Relaxed point defects in Cs2ZnO2 (Ibam)

Each is one defect in a periodic cell, named by the atoms that it adds and removes. Nearby atoms may have rearranged, and its site needn't be the most stable one. Unless it was free, the lattice is the bulk crystal's, which may come from another functional.

One O vacancy (Cs20O19Zn10, charge +2), relaxed in r2SCAN:
49
Lattice="-3.6056 5.737 8.216 3.6056 5.737 -8.216 -10.8168 5.737 -2.7387" pbc="T T T"
Zn -7.356 11.174 -9.408
O -8.264 12.461 -8.301
O -6.039 10.52 -8.223
Zn -7.23 11.531 -6.828
Cs -8.413 7.533 -5.586
Cs -4.947 9.703 -5.555
O -4.675 6.74 -5.501
Cs -1.275 7.45 -5.532
O -8.292 10.5 -5.507
O -6.163 12.563 -5.508
Zn -3.607 5.733 -4.114
Zn -7.174 11.535 -4.132
Cs -2.536 9.677 -2.914
Cs 1.187 7.465 -2.772
O -6.139 10.471 -2.789
Cs -4.845 13.274 -2.759
O -4.708 4.75 -2.73
O -2.597 6.788 -2.714
Cs -5.932 7.442 -2.749
Cs -9.418 9.843 -2.746
O -8.312 12.467 -2.749
Cs -8.412 15.302 -2.711
Cs -1.325 4.082 -2.604
Zn -7.136 11.495 -1.383
Zn -3.664 5.756 -1.342
Cs -2.4 1.692 -0.005
Cs -5.978 4.033 0.039
O -2.561 4.719 0.017
Cs -1.331 7.468 0.015
Cs -4.881 9.726 -0.03
O -8.246 10.453 -0.044
O -0.872 10.468 -0.023
O -6.106 12.489 -0.012
Cs -9.566 13.094 -0.024
O -4.703 6.761 0.054
Cs -8.4 7.527 0.171
Zn -3.615 5.735 1.393
Zn -7.19 11.45 1.36
Cs -1.223 4.006 2.682
O -2.489 6.791 2.743
O -6.105 10.466 2.748
O -4.615 4.724 2.819
Cs -5.921 7.49 2.812
Cs -9.64 9.848 2.755
O -13.162 10.514 2.766
Cs -2.639 9.724 2.878
Zn -3.52 5.76 4.089
O -4.502 6.795 5.554
Zn -3.69 5.463 6.663

One Cs vacancy (Cs19O20Zn10, charge -1), relaxed in r2SCAN:
49
Lattice="-3.6056 5.737 8.216 3.6056 5.737 -8.216 -10.8168 5.737 -2.7387" pbc="T T T"
Zn -7.257 11.437 -9.609
O -8.354 12.504 -8.325
O -6.166 10.478 -8.195
Zn -7.292 11.528 -6.898
O -8.487 10.473 -5.649
Cs -9.513 13.37 -5.62
Cs -1.168 7.488 -5.544
O -4.477 6.818 -5.375
Cs -4.895 9.977 -5.431
O -6.415 12.502 -5.403
Cs -8.524 7.636 -5.202
Zn -3.367 5.616 -4.094
Zn -7.604 11.296 -4.097
O -4.553 4.667 -2.776
Cs -5.773 7.368 -2.804
Cs -2.258 9.669 -2.759
O -6.419 10.34 -2.773
Cs -5.195 13.097 -2.76
O -2.297 6.628 -2.708
O -9.714 6.66 -2.721
O -8.594 12.382 -2.726
Cs -8.483 15.404 -2.666
Cs -0.641 4.165 -2.196
Zn -3.485 5.664 -1.381
Zn -7.552 11.307 -1.4
Cs -11.714 9.813 -0.369
Cs -8.523 7.629 -0.264
Cs -2.408 1.682 -0.2
O -4.589 6.751 -0.061
Cs -4.964 9.733 -0.093
O -1.064 10.399 -0.066
O -6.284 12.485 -0.133
Cs -5.93 4.069 0.027
Cs -1.077 7.37 0.02
O -2.561 4.644 0.055
O -8.405 10.486 0.171
Cs -9.639 13.242 0.201
Zn -3.583 5.786 1.384
Zn -7.182 11.554 1.369
O -5.973 10.505 2.628
O -2.412 6.735 2.709
Cs -2.477 9.703 2.674
Cs -9.591 9.811 2.747
O -4.686 4.802 2.765
Cs -5.921 7.609 2.987
Zn -3.441 5.72 4.088
O -2.418 4.741 5.486
O -4.539 6.783 5.461
Zn -3.553 5.713 6.832

One interstitial Cs atom (Cs21O20Zn10, charge +1), loosely relaxed in r2SCAN:
51
Lattice="-3.6056 5.737 8.216 3.6056 5.737 -8.216 -10.8168 5.737 -2.7387" pbc="T T T"
Zn -7.244 11.358 -9.593
O -6.094 10.595 -8.183
Zn -7.277 11.54 -6.848
Cs -4.808 9.8 -5.55
O 2.37 6.573 -5.535
O -4.747 6.764 -5.497
Cs -1.271 7.277 -5.473
O -8.469 10.637 -5.482
O -6.097 12.338 -5.452
Cs -9.671 13.222 -5.258
Cs -9.019 8.033 -5.018
Zn -3.7 5.749 -4.124
Zn -7.265 11.394 -4.107
Cs -1.485 3.969 -2.75
O -2.59 6.775 -2.791
Cs -5.92 7.553 -2.826
Cs -2.36 9.696 -2.823
O -8.201 12.523 -2.756
O -4.694 4.714 -2.715
O -9.876 6.767 -2.706
O -6.208 10.357 -2.735
Cs -4.908 12.985 -2.626
Cs -10.027 10.204 -2.458
Zn -3.608 5.805 -1.373
Zn -7.259 11.33 -1.369
Cs -8.97 13.77 -0.431
Cs -8.446 7.443 -0.226
Cs -2.37 1.495 -0.149
Cs -5.726 3.963 0.025
O -2.543 4.701 -0.031
O -4.641 6.769 0.041
O -1.082 10.369 -0.044
O -8.477 10.523 -0.012
O -6.173 12.394 -0.021
Cs -1.311 7.579 0.101
Cs -4.869 9.694 0.067
Zn -7.318 11.479 1.347
Cs -10.843 11.697 1.348
Zn -3.522 5.749 1.375
Cs -1.764 3.475 2.621
O -2.471 6.761 2.734
Cs -5.948 7.289 2.721
O -6.279 10.394 2.716
O -4.547 4.667 2.76
Cs -9.064 9.217 2.832
Cs -2.479 9.758 2.827
O -13.177 10.546 2.759
Zn -3.501 5.756 4.122
Cs -11.654 10.193 5.181
O -4.652 6.688 5.472
Zn -3.601 5.624 6.839
